Relaxed crystal structures

Ag2Cr2O7 (P-1), relaxed in r2SCAN:
{"group": "P-1", "cell": {"a": 6.529, "b": 6.843, "c": 7.091, "alpha": 91.83, "beta": 112.16, "gamma": 94.39}, "sites": [["Ag", "2i", 0.2327, 0.1306, 0.4544], ["Ag", "2i", 0.2549, 0.6505, 0.181], ["Cr", "2i", 0.2555, 0.1594, 0.9809], ["Cr", "2i", 0.3, 0.6559, 0.6852], ["O", "2i", 0.0463, 0.6394, 0.6637], ["O", "2i", 0.1278, 0.3508, -0.0031], ["O", "2i", 0.1666, 0.0674, 0.7485], ["O", "2i", 0.231, 0.0016, 0.1398], ["O", "2i", 0.343, 0.7955, 0.5174], ["O", "2i", 0.3882, 0.4424, 0.6659], ["O", "2i", 0.4609, 0.7566, 0.9358]]}

Al2Ge2O7 (C2/c), relaxed in PBEsol:
{"group": "C2/c", "cell": {"a": 7.184, "b": 7.761, "c": 9.736, "beta": 110.56}, "sites": [["Al", "8f", 0.1706, 0.0766, 0.4785], ["Ge", "8f", 0.2399, 0.2518, 0.7943], ["O", "4e", 0, 0.6627, 0.25], ["O", "8f", 0.1012, 0.0823, 0.1026], ["O", "8f", 0.2105, 0.272, 0.3716], ["O", "8f", 0.212, 0.4319, 0.1018]]}
